Relaxed surfaces of SiBe2GeN4 (I-42m)

Miller indices refer to the conventional cell with roughly a = 4.2 Å, c = 8.1 Å. A slab's termination, or an adsorbate's site, needn't be the most stable one. Unless it was free, the lattice is the bulk crystal's, which may come from another functional.

A (102) slab (16 Be, 8 Ge, 32 N and 8 Si atoms), relaxed in r2SCAN:
64
Lattice="4.137 0 0 0 11.6183 0 0 0 24.1749" pbc="T T F"
N 3.108 0.088 6.965
N 2.951 2.897 6.994
N 3.028 5.82 7.03
N 3.076 8.624 7.045
Be 2.238 1.415 7.198
Si 2.259 4.407 7.248
Be 2.241 7.2 7.208
Ge 2.255 10.212 7.186
Ge 4.127 2.851 8.421
N 1.015 4.385 8.427
Be 4.131 5.796 8.359
N 0.979 7.235 8.385
Si 4.125 8.661 8.415
Be 4.125 11.584 8.383
N 1.061 1.352 8.453
N 0.936 10.122 8.471
Si 2.049 1.39 9.916
Be 2.058 4.294 9.945
N 3.124 5.691 9.926
Ge 2.051 7.203 9.918
N 3.146 8.705 9.896
Be 2.064 10.1 9.929
N 3.033 11.567 9.856
N 3.041 2.827 9.96
N 1.057 1.425 11.35
N 0.967 4.285 11.307
Be 4.115 2.82 11.357
Si 4.115 5.728 11.357
N 0.965 7.168 11.418
Be 4.117 8.629 11.356
N 1.065 10.028 11.366
Ge 4.116 11.533 11.354
Be 2.046 1.349 12.818
N 3.125 2.745 12.825
Ge 2.047 4.254 12.821
N 3.134 5.76 12.809
Be 2.048 7.159 12.819
N 3.033 8.62 12.757
Si 2.047 10.06 12.818
N 3.036 11.502 12.868
N 0.973 1.342 14.215
Be 4.133 5.688 14.246
N 1.055 10.096 14.249
Be 4.127 11.493 14.23
Si 4.117 2.78 14.259
N 0.964 4.221 14.319
N 1.078 7.082 14.279
Ge 4.12 8.585 14.257
N 3.129 2.817 15.722
N 3.005 5.666 15.704
N 3.083 11.403 15.747
Ge 2.059 1.318 15.754
Be 2.056 4.204 15.791
Si 2.056 7.127 15.76
N 3.047 8.553 15.79
Be 2.062 9.992 15.816
Si 0.191 11.381 16.927
Be 0.169 2.754 16.977
Ge 0.186 5.575 16.989
Be 0.173 8.588 16.967
N 1.007 7.164 17.13
N 0.96 9.968 17.145
N 0.882 1.273 17.181
N 1.039 4.082 17.21

A (001) slab (6 Be, 3 Ge, 12 N and 3 Si atoms), relaxed in r2SCAN:
24
Lattice="4.137 0 0 0 4.137 0 0 0 26.1343" pbc="T T F"
Be 0 2.069 7.381
N 0.952 1.018 7.938
N 3.185 3.119 7.938
Si 0 0 8.978
Ge 2.069 2.069 8.99
N 3.137 0.972 10.041
N 1 3.165 10.041
Be 2.069 0 11.03
Be 0 2.069 11.027
N 1.08 1.083 12.017
N 3.057 3.054 12.017
Ge 0 0 13.067
Si 2.069 2.069 13.067
N 3.057 1.083 14.117
N 1.08 3.054 14.117
Be 2.069 0 15.104
Be 0 2.069 15.107
N 1 0.972 16.094
N 3.137 3.165 16.094
Ge 2.069 2.069 17.145
Si 0 0 17.156
N 3.185 1.018 18.196
N 0.952 3.119 18.196
Be 0 2.069 18.754

A (110) slab (8 Be, 4 Ge, 16 N and 4 Si atoms), relaxed in r2SCAN with the first 16 atoms held:
32
Lattice="5.0188 0 0 -1.6086 4.754 0 0 0 24.2053" pbc="T T F"
Be 2.509 0 9.942
N 4.165 0.612 9.875
Be -0.804 2.377 9.942
N 0.852 2.989 10.009
Ge 0 0 11.405
N 1.745 0.631 11.405
Si 1.705 2.377 11.405
N 3.372 2.899 11.405
N 0.852 2.989 12.801
Be 2.509 0 12.867
N 4.165 0.612 12.934
Be -0.804 2.377 12.867
Si 0 0 14.33
N 1.667 0.522 14.33
Ge 1.705 2.377 14.33
N 3.45 3.008 14.33
N 4.077 0.676 7.142
N 0.71 3.091 7.051
Be -0.674 2.271 7.23
Be 1.043 4.665 7.23
Si 4.995 0.017 8.407
Ge 1.684 2.392 8.411
N 1.645 0.543 8.474
N 3.423 3.022 8.474
N 4.152 0.622 15.733
Be -0.786 2.371 15.79
Be 0.913 4.739 15.79
N 0.848 2.992 15.906
Si 1.899 2.238 17.049
Ge 4.989 0.022 17.345
N 1.712 0.617 17.3
N 3.374 2.934 17.3

A (103) slab (20 Be, 10 Ge, 40 N and 10 Si atoms), relaxed in r2SCAN with the first 30 atoms held:
80
Lattice="7.7083 0 0 2.2203 7.9706 0 0 0 25.2602" pbc="T T F"
N 8.188 3.136 10.59
N 9.298 7.122 10.59
Si 2.095 3.711 10.926
Si 3.205 7.696 10.926
N 3.18 2.384 11.262
N 4.29 6.369 11.262
Be 4.839 2.947 11.494
Be 5.949 6.932 11.494
N 5.866 1.538 11.778
N 6.976 5.523 11.778
Ge 7.583 2.182 12.062
Ge 8.693 6.168 12.062
N 1.01 0.743 12.346
N 2.121 4.729 12.346
Be 2.618 1.418 12.63
Be 3.729 5.403 12.63
N 3.747 0.079 12.862
N 4.857 4.064 12.862
Si 5.362 0.653 13.198
Si 6.473 4.639 13.198
N 7.558 3.312 13.534
N 8.668 7.297 13.534
Be 1.508 3.874 13.766
Be 2.618 7.86 13.766
N 2.536 2.466 14.05
N 3.646 6.451 14.05
Ge 4.252 3.11 14.334
Ge 5.362 7.095 14.334
N 5.388 1.671 14.618
N 6.498 5.656 14.618
Be 4.103 1.159 7.242
N 5.948 3.511 7.172
N 7.028 7.765 7.241
Ge 7.562 4.042 7.631
Ge 6.532 0.159 7.74
N 1.15 2.87 7.78
N 2.217 6.866 7.773
N 3.788 2.243 8.329
Be 2.548 3.412 8.28
Be 3.65 7.353 8.295
N 4.878 6.298 8.361
Si 5.457 2.829 8.617
Si 6.484 6.753 8.588
N 7.609 5.448 8.885
N 6.519 1.47 9.019
Be 9.27 5.966 9.128
Be 8.193 2.018 9.168
N 1.493 0.623 9.499
N 2.614 4.59 9.49
Ge 3.216 1.213 9.832
Ge 4.34 5.255 9.751
N 5.45 3.805 10.074
N 6.592 7.773 10.068
Be 5.95 0.476 10.388
Be 7.052 4.474 10.356
Be 6.998 2.337 14.874
Be 8.106 6.324 14.886
N 1.53 4.998 15.13
N 0.396 1.013 15.159
Si 2.01 1.567 15.447
Si 3.133 5.588 15.497
N 3.11 0.272 15.823
N 4.198 4.228 15.822
Be 4.74 0.798 16.146
Be 5.836 4.801 16.128
N 6.924 3.421 16.303
N 8.022 7.403 16.405
Ge 8.638 4.129 16.662
Ge 9.762 7.954 16.671
N 3.235 6.631 16.843
N 2.092 2.624 16.91
Be 3.739 3.088 16.983
Be 4.805 7.029 16.954
N 5.832 5.937 17.408
N 4.755 1.961 17.457
Si 6.334 2.341 17.48
Si 7.429 6.227 17.555
Be 1.206 1.944 18.007
N 7.533 1.283 18.069
N 8.493 5.104 18.139
